Relaxed structures from a DFT study of interstitial H at the I1 stacking fault on (0001) in InN (P63mc)

They can include metastable forms and reference structures, such as a clean host or a free molecule. Learned potentials proposed many of the starting structures, and made any amorphous part.

A guest at one site (HIn108N108, charge +1), relaxed in r2SCAN:
217
Lattice="10.6427 -6.1446 0 0 12.2892 0 -1.7738 1.0241 25.7689" pbc="T T T"
In 8.869 -3.072 -0.002
In 3.548 0 0.026
In 8.869 3.073 -0.002
In 0 6.145 0.001
In 3.548 6.145 -0.002
In 7.095 6.145 0.001
N 5.321 -3.069 2.158
N 8.869 -3.072 2.161
N 0.002 0 2.157
N 3.547 0.001 2.169
N 7.093 0 2.158
N 1.776 3.071 2.157
N 5.319 3.071 2.157
N 8.869 3.073 2.161
N 0 6.145 2.163
N 3.548 6.145 2.161
N 7.095 6.145 2.163
N 1.774 9.22 2.157
In 7.095 -4.095 2.859
In 5.326 -1.026 2.867
In 8.869 -1.024 2.859
In 0.001 2.048 2.858
In 7.095 2.049 2.859
In 3.548 2.054 2.867
In 1.774 5.121 2.859
In 5.321 5.121 2.859
In 8.869 5.121 2.859
In 0 8.194 2.859
In 3.548 8.194 2.859
In 1.769 11.263 2.867
N 7.095 -4.095 5.024
N 1.774 -1.023 5.028
N 5.321 -1.023 5.028
N 8.868 -1.023 5.024
N 0.001 2.049 5.023
N 3.548 2.049 5.028
N 7.095 2.049 5.024
N 1.774 5.12 5.024
N 5.322 5.12 5.024
N 8.87 5.122 5.024
N 0.001 8.194 5.024
N 3.548 8.194 5.024
In 5.321 -3.073 5.722
In 8.869 -3.072 5.719
In -0.001 0.002 5.722
In 3.547 0.001 5.724
In 7.096 0.001 5.722
In 1.773 3.073 5.722
In 5.322 3.073 5.722
In 8.869 3.073 5.72
In 0 6.145 5.719
In 3.548 6.145 5.72
In 7.095 6.145 5.719
In 1.774 9.217 5.722
N 5.321 -3.071 7.889
N 8.87 -3.072 7.887
N 0.001 0.001 7.889
N 3.547 0.001 7.89
N 7.095 0.001 7.889
N 1.774 3.072 7.889
N 5.321 3.073 7.889
N 8.869 3.073 7.887
N 0 6.145 7.887
N 3.547 6.145 7.887
N 7.096 6.145 7.887
N 1.774 9.218 7.889
In 7.096 -4.095 8.579
In 1.774 -1.023 8.582
In 5.321 -1.023 8.581
In 8.869 -1.024 8.579
In 0 2.049 8.581
In 3.547 2.049 8.582
In 7.096 2.05 8.58
In 1.774 5.12 8.58
In 5.322 5.121 8.579
In 8.87 5.122 8.58
In 0 8.193 8.579
In 3.547 8.193 8.58
N 7.095 -4.094 10.749
N 8.868 -1.024 10.749
N 7.096 2.05 10.749
N 1.774 5.119 10.749
N 5.323 5.121 10.749
N 8.871 5.123 10.749
N 0.001 8.192 10.749
N 3.547 8.192 10.749
N 1.774 -1.023 10.751
N 5.319 -1.022 10.75
N 0.001 2.049 10.751
N 3.547 2.049 10.751
In 5.32 -3.071 11.438
In 8.869 -3.072 11.441
In 0.001 0.001 11.444
In 3.546 0.002 11.444
In 7.094 0.002 11.438
In 1.774 3.071 11.444
In 5.321 3.073 11.441
In 8.871 3.074 11.438
In 0 6.144 11.438
In 3.548 6.143 11.438
In 7.097 6.146 11.438
In 1.774 9.218 11.441
N 5.319 -3.071 13.617
N 8.87 -3.073 13.621
N 0.003 0.002 13.625
N 3.544 0.002 13.625
N 7.093 0.002 13.617
N 1.774 3.069 13.625
N 5.32 3.072 13.621
N 8.871 3.074 13.617
N 0 6.142 13.617
N 3.548 6.142 13.617
N 7.097 6.146 13.617
N 1.774 9.219 13.62
In 8.87 -5.121 14.312
In 3.547 -2.046 14.312
In 7.095 -2.048 14.303
In 1.773 1.025 14.324
In 5.32 1.024 14.312
In 8.869 1.025 14.303
In 0.001 4.096 14.312
In 3.546 4.096 14.312
In 7.095 4.097 14.303
In 1.774 7.169 14.303
In 5.321 7.169 14.303
In 0 10.243 14.312
N 3.548 -2.045 16.489
N 7.096 -2.049 16.475
N 1.773 1.024 16.51
N 5.319 1.022 16.489
N 8.869 1.024 16.475
N 0.003 4.096 16.489
N 3.544 4.096 16.489
N 7.094 4.096 16.475
N 1.773 7.17 16.474
N 5.321 7.169 16.475
N 8.871 7.166 16.489
N -0.001 10.245 16.489
In 5.326 -3.074 17.158
In 8.866 -3.071 17.16
In 3.552 -0.002 17.176
In 7.099 -0.003 17.158
In 1.773 3.079 17.176
In 5.324 3.074 17.16
In 8.864 3.071 17.158
In 3.547 6.15 17.158
In 7.091 6.142 17.158
In 0 6.15 17.158
In 1.774 9.214 17.16
In -0.005 12.287 17.176
N 5.326 -3.073 19.331
N 8.865 -3.07 19.333
N 7.098 -0.003 19.331
N 5.325 3.075 19.333
N 8.864 3.072 19.331
N 0.001 6.15 19.331
N 3.546 6.15 19.331
N 7.092 6.141 19.331
N 1.774 9.212 19.333
N 0.001 0.001 19.379
N 3.546 0.001 19.379
N 1.774 3.072 19.379
In 7.092 -2.046 20.027
In 1.773 1.025 19.964
In 5.342 1.034 20.017
In 8.869 1.025 20.017
In -0.019 4.11 20.017
In 3.566 4.11 20.017
In 7.098 4.098 20.027
In 1.774 7.166 20.027
In 5.321 7.169 20.017
In 8.848 7.179 20.017
In -0.002 10.218 20.017
In 3.55 10.218 20.017
N 7.095 -2.048 22.197
N 5.359 1.036 22.186
N 8.869 1.024 22.186
N -0.029 4.124 22.186
N 3.577 4.124 22.186
N 7.095 4.097 22.197
N 1.774 7.169 22.197
N 5.321 7.169 22.186
N 8.831 7.18 22.186
N -0.009 10.203 22.186
N 3.556 10.203 22.186
N 1.774 1.024 22.334
In 8.863 -3.069 22.904
In 3.69 -0.082 22.878
In 7.122 -0.007 22.899
In 5.327 3.076 22.904
In 8.85 3.053 22.899
In 1.774 3.237 22.878
In 7.068 6.138 22.899
In -0.007 6.172 22.899
In 3.555 6.171 22.899
In 1.774 9.211 22.904
In 5.341 9.197 22.899
In -0.142 12.207 22.878
H 1.773 1.025 23.362
N 0.005 0.003 25.037
N 3.543 0.003 25.037
N 1.774 3.067 25.037
N 5.321 -3.072 25.064
N 8.87 -3.072 25.065
N 7.095 0.001 25.064
N 5.321 3.072 25.065
N 8.869 3.073 25.064
N 0 6.145 25.063
N 3.548 6.145 25.064
N 7.095 6.145 25.063
N 1.774 9.218 25.065
In 3.547 -2.048 25.764
In -1.774 1.025 25.764
In 5.322 1.025 25.764
In -0.001 4.097 25.764
In 3.548 4.097 25.764
In 0.001 10.241 25.764

A guest at one site (HIn108N108, charge +1), relaxed in r2SCAN:
217
Lattice="10.6427 -6.1446 0 0 12.2892 0 -1.7738 1.0241 25.7689" pbc="T T T"
N 5.341 3.083 2.148
N 3.566 6.158 2.148
N 5.333 -3.065 2.159
N 8.878 -3.067 2.165
N 0.008 0.007 2.165
N 3.555 -0.004 2.15
N 7.105 0.004 2.158
N 1.787 3.081 2.169
N 8.879 3.081 2.16
N 0 6.155 2.15
N 7.105 6.151 2.161
N 1.781 9.225 2.157
In 7.102 -4.092 2.844
In 1.782 -1.018 2.844
In 5.332 -1.018 2.84
In 8.877 -1.018 2.844
In 3.575 2.046 2.81
In 0.008 2.054 2.838
In 7.108 2.052 2.837
In 1.784 5.148 2.81
In 5.331 5.127 2.839
In 8.875 5.126 2.844
In 0.01 8.2 2.84
In 3.556 8.204 2.837
N 7.105 -4.091 5.023
N 1.778 -1.013 5.023
N 5.33 -1.013 5.014
N 8.88 -1.024 5.023
N 3.592 2.042 4.982
N 7.112 2.047 5.01
N 0.027 2.065 5.031
N 5.331 5.127 5.016
N 8.877 5.128 5.023
N 1.79 5.164 4.982
N 0.012 8.197 5.014
N 3.553 8.21 5.01
In 1.833 3.108 5.564
In 5.325 -3.059 5.687
In 8.881 -3.07 5.694
In 0.007 0.011 5.693
In 3.556 0.006 5.696
In 7.104 0.002 5.703
In 5.347 3.078 5.694
In 8.881 3.071 5.687
In 7.102 6.15 5.704
In 0.008 6.151 5.696
In 3.564 6.166 5.694
In 1.779 9.226 5.703
N 2.033 3.224 7.746
N 8.806 -3.07 7.878
N 5.283 -3.048 7.86
N 3.538 0.003 7.873
N 7.097 -0.016 7.878
N 8.869 3.029 7.86
N 5.361 3.079 7.868
N -0.004 6.137 7.873
N 7.1 6.149 7.884
N 3.572 6.178 7.868
N 1.76 9.229 7.878
N -0.031 12.235 7.878
H 1.173 2.73 7.963
In 1.777 -1.024 8.591
In 5.317 -1.017 8.575
In 8.87 -1.019 8.591
In 3.637 2.025 8.583
In 7.104 2.025 8.575
In 8.818 5.031 8.575
In 5.32 5.121 8.571
In 1.798 5.212 8.583
In 0.002 8.188 8.575
In 3.531 8.215 8.575
In 6.991 8.195 8.575
In -0.476 1.775 8.79
N 5.313 -1.024 10.743
N 3.54 2.046 10.737
N 7.088 2.045 10.742
N 1.767 5.117 10.737
N 5.316 5.119 10.738
N 8.864 5.115 10.742
N -0.006 8.188 10.743
N 3.54 8.19 10.742
N 7.086 8.194 10.742
N 8.863 -1.026 10.754
N -0.044 2.024 10.822
N 1.768 11.263 10.754
In 1.77 3.072 11.434
In 5.319 3.075 11.449
In 3.547 6.144 11.449
In 7.087 6.141 11.448
In 8.819 -3.045 11.511
In 3.543 -0.002 11.455
In 7.083 0.002 11.452
In 8.862 3.059 11.455
In -0.005 6.144 11.455
In 1.768 9.208 11.452
In 5.305 9.22 11.455
In -0.003 12.234 11.511
N 3.541 0 13.621
N 7.088 -0.002 13.62
N 1.763 3.067 13.602
N 5.314 3.071 13.616
N 8.863 3.068 13.622
N -0.005 6.141 13.621
N 3.541 6.141 13.616
N 7.089 6.143 13.616
N 1.767 9.214 13.621
N 5.313 9.216 13.622
N 8.854 -3.072 13.657
N -0.008 12.278 13.657
In 7.076 -2.043 14.344
In 1.772 1.026 14.332
In 5.315 1.025 14.326
In 8.862 1.019 14.328
In -0.001 4.096 14.332
In 3.538 4.093 14.319
In 7.088 4.094 14.325
In 1.77 7.165 14.326
In 5.314 7.166 14.325
In 8.856 7.163 14.342
In -0.006 10.223 14.344
In 3.538 10.24 14.327
N 7.088 -2.047 16.501
N 1.771 1.025 16.492
N 5.317 1.024 16.489
N 8.865 1.022 16.49
N -0.002 4.096 16.492
N 3.541 4.095 16.482
N 7.091 4.096 16.488
N 1.771 7.167 16.489
N 5.317 7.167 16.488
N 8.864 7.167 16.5
N -0.004 10.236 16.502
N 3.543 10.241 16.49
In 8.866 -3.071 17.189
In 3.545 0 17.187
In 7.091 0.002 17.191
In 1.771 3.073 17.191
In 5.316 3.073 17.183
In 8.862 3.07 17.19
In -0.003 6.145 17.188
In 3.544 6.142 17.184
In 7.089 6.143 17.189
In 1.773 9.214 17.191
In 5.315 9.214 17.189
In -0.002 12.288 17.189
N 5.32 3.074 19.349
N 3.547 6.145 19.35
N 5.32 -3.072 19.353
N 8.869 -3.07 19.353
N 0 0.002 19.353
N 3.547 0.001 19.352
N 7.095 0.002 19.355
N 1.774 3.074 19.354
N 8.867 3.073 19.354
N 0 6.146 19.353
N 7.094 6.146 19.353
N 1.774 9.217 19.354
In 8.868 -5.119 20.044
In 3.548 -2.047 20.045
In 7.095 -2.047 20.044
In 1.774 1.025 20.045
In 5.321 1.027 20.043
In 8.869 1.025 20.047
In -0.001 4.098 20.046
In 3.548 4.098 20.045
In 7.094 4.098 20.044
In 1.774 7.169 20.045
In 5.321 7.17 20.044
In -0.001 10.242 20.042
N 8.871 -5.116 22.212
N 3.552 -2.045 22.212
N 7.098 -2.046 22.212
N 1.777 1.027 22.213
N 5.324 1.027 22.21
N 8.872 1.027 22.214
N 0.003 4.099 22.214
N 3.551 4.099 22.213
N 7.098 4.101 22.211
N 1.776 7.172 22.213
N 5.325 7.172 22.211
N 0.003 10.244 22.21
In 5.325 -3.069 22.901
In 8.872 -3.069 22.903
In 0.002 0.003 22.898
In 3.552 0.003 22.898
In 7.097 0.002 22.898
In 1.777 3.076 22.901
In 5.326 3.075 22.899
In 8.872 3.077 22.898
In 0.003 6.147 22.902
In 3.552 6.148 22.897
In 7.098 6.148 22.901
In 1.777 9.222 22.897
N 5.329 -3.067 25.072
N 8.875 -3.067 25.075
N 0.003 0.005 25.068
N 3.555 0.004 25.068
N 7.1 0.002 25.068
N 1.781 3.077 25.073
N 5.331 3.076 25.068
N 8.875 3.079 25.068
N 0.006 6.15 25.074
N 3.557 6.151 25.065
N 7.102 6.15 25.071
N 1.78 9.226 25.067
In 1.779 1.024 25.747
In 3.559 4.104 25.746
In -1.772 7.176 25.747
In 1.785 7.177 25.746
In 3.555 -2.043 25.755
In 7.101 -2.043 25.758
In -1.768 1.029 25.758
In 5.328 1.028 25.754
In 0.007 4.101 25.758
In 7.102 4.102 25.755
In 5.329 7.174 25.756
In 0.006 10.247 25.753

A guest at one site (HIn108N108, charge +1), relaxed in r2SCAN:
217
Lattice="10.6427 -6.1446 0 0 12.2892 0 -1.7738 1.0241 25.7689" pbc="T T T"
N 5.322 -3.072 2.159
N 8.872 -3.077 2.159
N 0.003 -0.001 2.163
N 3.548 0.001 2.168
N 7.093 -0.002 2.163
N 1.778 3.067 2.167
N 5.318 3.067 2.168
N 8.867 3.068 2.159
N 0.003 6.14 2.159
N 3.548 6.139 2.163
N 7.093 6.14 2.159
N 1.774 9.217 2.159
In 1.776 -1.026 2.848
In 5.32 -1.026 2.848
In 8.87 -1.027 2.838
In 0.002 2.046 2.848
In 7.094 2.046 2.848
In 1.774 5.116 2.848
In 5.322 5.116 2.848
In 8.87 5.118 2.838
In 0.001 8.19 2.838
In 3.548 8.19 2.838
In 7.096 8.19 2.838
In 3.548 2.045 2.861
N 1.779 -1.025 5.027
N 5.318 -1.025 5.027
N 8.868 -1.026 5.01
N 0.004 2.049 5.027
N 3.548 2.046 5.049
N 7.093 2.049 5.027
N 1.774 5.113 5.027
N 5.323 5.113 5.027
N 8.871 5.119 5.01
N 0.001 8.19 5.011
N 3.548 8.189 5.01
N 7.096 8.19 5.011
In 8.865 -3.072 5.694
In 3.548 -0.008 5.715
In 7.099 -0.004 5.697
In 1.77 3.072 5.715
In 5.326 3.072 5.715
In 8.874 3.073 5.694
In -0.004 6.144 5.694
In 3.548 6.145 5.697
In 7.101 6.144 5.694
In 1.775 9.209 5.694
In 5.322 9.209 5.694
In -0.002 12.285 5.697
N 8.866 -3.071 7.866
N 3.548 0.001 7.923
N 7.101 -0.005 7.87
N 1.777 3.068 7.923
N 5.319 3.068 7.923
N 8.873 3.074 7.866
N -0.004 6.143 7.866
N 3.548 6.148 7.87
N 7.101 6.143 7.866
N 1.776 9.21 7.866
N 5.321 9.21 7.866
N -0.004 12.284 7.87
In 3.548 2.046 8.509
In 5.343 -1.041 8.555
In 8.874 -1.029 8.563
In -0.022 2.035 8.555
In 7.119 2.035 8.555
In 1.772 5.144 8.555
In 5.325 5.144 8.555
In 8.866 5.116 8.563
In 0.001 8.191 8.554
In 3.548 8.195 8.563
In 7.096 8.19 8.554
In 1.754 11.248 8.555
N 5.353 -1.053 10.722
N 8.871 -1.027 10.732
N -0.038 2.034 10.722
N 7.135 2.034 10.722
N 8.868 5.118 10.732
N 1.766 5.158 10.722
N 5.331 5.158 10.722
N 0.001 8.191 10.723
N 3.549 8.193 10.732
N 7.096 8.191 10.723
N 1.745 11.236 10.722
N 3.549 2.046 10.95
In 8.844 -3.068 11.44
In 3.549 -0.169 11.418
In 7.104 -0.006 11.442
In 8.896 3.077 11.44
In 1.631 3.154 11.418
In 5.467 3.154 11.419
In -0.018 6.162 11.44
In 3.549 6.152 11.442
In 7.115 6.162 11.44
In 1.767 9.189 11.44
In 5.33 9.189 11.44
In -0.007 12.283 11.442
H 3.549 2.046 11.984
N 5.322 -3.074 13.609
N 8.87 -3.075 13.609
N 3.548 -0.003 13.581
N 7.099 -0.004 13.608
N 1.774 3.071 13.581
N 5.323 3.071 13.581
N 8.869 3.07 13.609
N 0.001 6.143 13.609
N 3.548 6.147 13.607
N 7.096 6.142 13.609
N 1.775 9.215 13.609
N -0.003 12.285 13.608
In 7.096 -2.051 14.319
In 1.769 1.019 14.304
In 5.327 1.019 14.304
In 8.871 1.023 14.319
In -0.003 4.096 14.322
In 3.548 4.101 14.304
In 7.099 4.096 14.322
In 1.773 7.167 14.319
In 5.323 7.167 14.319
In 8.869 7.167 14.319
In 0.001 10.238 14.319
In 3.548 10.235 14.322
N 7.095 -2.05 16.481
N 3.548 -2.049 16.481
N 1.776 1.023 16.466
N 5.32 1.023 16.467
N 8.869 1.022 16.481
N 0.002 4.094 16.481
N 3.548 4.092 16.466
N 7.095 4.094 16.481
N 1.774 7.166 16.481
N 5.322 7.166 16.481
N 8.87 7.167 16.481
N 0.001 10.239 16.481
In 8.869 -3.075 17.18
In 0.003 -0.001 17.176
In 3.548 0 17.176
In 7.094 -0.001 17.177
In 1.776 3.069 17.175
In 5.32 3.069 17.176
In 8.87 3.07 17.181
In 0 6.143 17.18
In 3.548 6.14 17.176
In 7.096 6.143 17.18
In 1.774 9.214 17.18
In 5.322 9.214 17.181
N 8.87 -3.074 19.345
N 0.002 -0.002 19.342
N 3.548 -0.001 19.34
N 7.094 -0.002 19.342
N 1.775 3.069 19.34
N 5.321 3.069 19.34
N 8.87 3.07 19.345
N 0.001 6.142 19.345
N 3.548 6.14 19.342
N 7.096 6.142 19.345
N 1.775 9.214 19.345
N 5.322 9.214 19.345
In 3.548 -2.049 20.039
In 7.096 -2.05 20.039
In 1.775 1.022 20.039
In 5.321 1.022 20.04
In 8.869 1.021 20.039
In 0.002 4.093 20.038
In 3.548 4.093 20.039
In 7.095 4.093 20.039
In 1.775 7.166 20.039
In 5.321 7.165 20.039
In 8.87 7.166 20.039
In 0.001 10.239 20.039
N 7.096 -2.051 22.207
N 1.775 1.022 22.206
N 5.321 1.022 22.207
N 8.869 1.021 22.207
N 0.002 4.093 22.206
N 3.548 4.093 22.206
N 7.095 4.093 22.207
N 1.775 7.166 22.207
N 5.321 7.165 22.207
N 8.87 7.166 22.207
N 0.001 10.239 22.207
N 3.548 10.239 22.207
In 8.871 -3.075 22.898
In 0.001 -0.002 22.899
In 3.548 -0.002 22.9
In 7.095 -0.002 22.899
In 1.774 3.07 22.9
In 5.321 3.07 22.9
In 8.869 3.07 22.898
In 0.001 6.141 22.898
In 3.548 6.141 22.899
In 7.096 6.142 22.898
In 1.774 9.214 22.898
In 5.322 9.214 22.898
N 8.872 -3.075 25.069
N 0.002 -0.001 25.07
N 3.547 -0.001 25.07
N 7.095 -0.002 25.07
N 1.775 3.069 25.071
N 5.32 3.07 25.07
N 8.87 3.07 25.068
N 0.001 6.14 25.069
N 3.548 6.14 25.07
N 7.097 6.142 25.07
N 1.775 9.213 25.07
N 5.322 9.214 25.068
In 7.097 -2.052 25.754
In -1.772 1.022 25.757
In 1.774 1.023 25.761
In 5.321 1.022 25.758
In 0.002 4.093 25.761
In 3.547 4.093 25.761
In 7.095 4.093 25.755
In -1.772 7.165 25.754
In 1.774 7.164 25.757
In 5.321 7.165 25.754
In 0.001 10.239 25.754
In 3.548 10.239 25.755

A guest at one site (HIn108N108, charge +1), relaxed in r2SCAN:
217
Lattice="10.6427 -6.1446 0 0 12.2892 0 -1.7738 1.0241 25.7689" pbc="T T T"
In 3.548 0.007 0.003
In 1.779 3.072 0.003
In 5.318 3.072 0.003
N 8.863 -3.066 2.147
N 7.104 -0.002 2.144
N 8.876 3.079 2.147
N -0.006 6.151 2.147
N 3.548 6.156 2.145
N 7.103 6.151 2.147
N 1.775 9.211 2.147
N 5.322 9.211 2.147
N -0.008 12.287 2.145
N 3.548 0.009 2.191
N 1.78 3.071 2.191
N 5.316 3.071 2.191
In 7.096 -4.094 2.837
In 5.339 -1.033 2.817
In 8.873 -1.024 2.841
In -0.018 2.042 2.817
In 7.114 2.042 2.817
In 1.773 5.143 2.817
In 5.324 5.143 2.817
In 8.866 5.121 2.841
In 0.001 8.195 2.837
In 3.548 8.2 2.841
In 1.758 11.256 2.817
In 3.548 2.05 2.89
N 7.096 -4.094 5.009
N 5.353 -1.046 4.989
N 8.873 -1.024 5.015
N -0.036 2.036 4.989
N 7.133 2.036 4.989
N 8.867 5.121 5.015
N 1.769 5.162 4.989
N 5.328 5.162 4.989
N 0.001 8.195 5.009
N 3.548 8.199 5.015
N 1.744 11.243 4.989
N 3.548 2.05 5.146
In 3.548 -0.1 5.608
In 1.686 3.125 5.608
In 5.41 3.125 5.608
In 8.854 -3.067 5.708
In 7.101 -0.001 5.704
In 8.885 3.078 5.708
In -0.01 6.159 5.708
In 3.548 6.153 5.704
In 7.107 6.159 5.708
In 1.769 9.204 5.708
In 5.327 9.204 5.708
In -0.005 12.288 5.704
N 3.548 -0.052 7.815
N 1.727 3.102 7.815
N 5.369 3.101 7.815
N 5.322 -3.07 7.879
N 8.869 -3.07 7.879
N 0.004 0.004 7.875
N 7.092 0.004 7.875
In 3.548 2.05 7.861
N 8.869 3.074 7.879
N 0.001 6.147 7.879
N 3.548 6.142 7.875
N 7.096 6.146 7.879
N 1.774 9.219 7.879
In 7.096 -4.094 8.575
In 5.33 -1.026 8.577
In 8.869 -1.022 8.573
In -0.007 2.045 8.577
In 7.103 2.045 8.577
In 1.775 5.131 8.577
In 5.321 5.131 8.577
In 8.87 5.123 8.573
In 0.001 8.195 8.575
In 3.548 8.195 8.573
In 1.767 11.263 8.577
H 3.55 2.05 10.016
N 7.096 -4.094 10.742
N 1.776 -1.024 10.742
N 5.321 -1.024 10.743
N 8.865 -1.019 10.741
N 0 2.053 10.742
N 7.097 2.053 10.743
N 1.772 5.123 10.742
N 5.325 5.122 10.742
N 8.874 5.125 10.741
N 0.001 8.195 10.742
N 3.548 8.19 10.741
N 3.549 2.051 11.033
In 8.861 -3.065 11.446
In 0.002 0.003 11.449
In 7.095 0.003 11.449
In 8.879 3.079 11.446
In 3.548 6.146 11.449
In -0.008 6.152 11.446
In 7.104 6.152 11.446
In 1.774 9.209 11.446
In 5.323 9.209 11.446
In 3.548 -0.075 11.511
In 1.707 3.113 11.511
In 5.39 3.114 11.512
N 5.321 -3.073 13.617
N 8.868 -3.068 13.617
N 0.003 0.004 13.618
N 7.094 0.004 13.618
N 8.871 3.077 13.617
N -0.002 6.147 13.617
N 3.548 6.144 13.618
N 7.099 6.147 13.617
N 1.776 9.217 13.617
N 3.548 -0.011 13.662
N 1.763 3.081 13.661
N 5.334 3.081 13.662
In 8.871 -5.115 14.323
In 7.093 -2.046 14.324
In 1.77 1.024 14.341
In 5.326 1.024 14.341
In 8.868 1.029 14.324
In -0.015 4.108 14.345
In 3.548 4.103 14.341
In 7.112 4.108 14.346
In 1.772 7.168 14.323
In 5.324 7.168 14.324
In 0.004 10.243 14.324
In 3.548 10.225 14.346
N 8.87 -5.117 16.488
N 7.095 -2.046 16.489
N 1.773 1.026 16.501
N 5.323 1.026 16.502
N 8.869 1.027 16.489
N -0.004 4.101 16.504
N 3.548 4.1 16.501
N 7.1 4.102 16.505
N 1.774 7.17 16.488
N 5.322 7.17 16.489
N 0.002 10.243 16.489
N 3.548 10.238 16.505
In 5.325 -3.073 17.19
In 8.866 -3.071 17.19
In -0.002 0.001 17.189
In 3.548 0.001 17.19
In 7.098 0.001 17.19
In 1.772 3.076 17.19
In 5.323 3.076 17.19
In 8.874 3.074 17.19
In 3.548 6.149 17.189
In 0 6.15 17.19
In 7.097 6.151 17.191
In 1.772 9.216 17.191
N 5.323 -3.071 19.355
N 8.87 -3.071 19.355
N 0 0.003 19.354
N 3.548 0.003 19.356
N 7.096 0.002 19.356
N 1.774 3.075 19.356
N 5.321 3.075 19.356
N 8.871 3.074 19.355
N 0.001 6.147 19.355
N 3.547 6.147 19.354
N 7.097 6.149 19.357
N 1.773 9.217 19.357
In 8.871 -5.117 20.048
In 3.548 -2.045 20.042
In 7.097 -2.047 20.045
In 1.774 1.027 20.046
In 5.321 1.027 20.045
In 8.871 1.026 20.045
In 0.001 4.099 20.046
In 3.547 4.099 20.046
In 7.095 4.098 20.042
In 1.774 7.169 20.048
In 5.321 7.17 20.045
In 0.001 10.245 20.045
N 8.872 -5.117 22.217
N 3.548 -2.043 22.211
N 7.098 -2.048 22.213
N 1.774 1.029 22.215
N 5.32 1.028 22.215
N 8.872 1.025 22.213
N 0.002 4.098 22.215
N 3.546 4.098 22.215
N 7.094 4.097 22.211
N 1.774 7.168 22.217
N 5.319 7.169 22.213
N 0 10.247 22.213
In 5.322 -3.07 22.893
In 8.872 -3.068 22.904
In 0.004 0.004 22.904
In 3.545 0.004 22.902
In 7.096 0.002 22.892
In 1.774 3.075 22.907
In 5.32 3.076 22.902
In 8.869 3.075 22.893
In 0 6.144 22.904
In 3.548 6.143 22.904
In 7.096 6.147 22.892
In 1.775 9.22 22.892
N 5.322 -3.07 25.062
N 8.874 -3.066 25.077
N 0.006 0.004 25.078
N 3.543 0.004 25.076
N 7.096 0.002 25.06
N 1.775 3.075 25.081
N 5.318 3.079 25.076
N 8.87 3.075 25.062
N 0 6.141 25.077
N 3.549 6.141 25.077
N 7.096 6.147 25.06
N 1.775 9.219 25.06
In 8.867 -5.12 25.743
In 7.092 -2.043 25.745
In 5.325 1.025 25.742
In 8.865 1.028 25.745
In 7.099 4.101 25.745
In 1.774 7.174 25.743
In 5.326 7.172 25.745
In 0.001 10.239 25.745
In 3.548 10.239 25.745
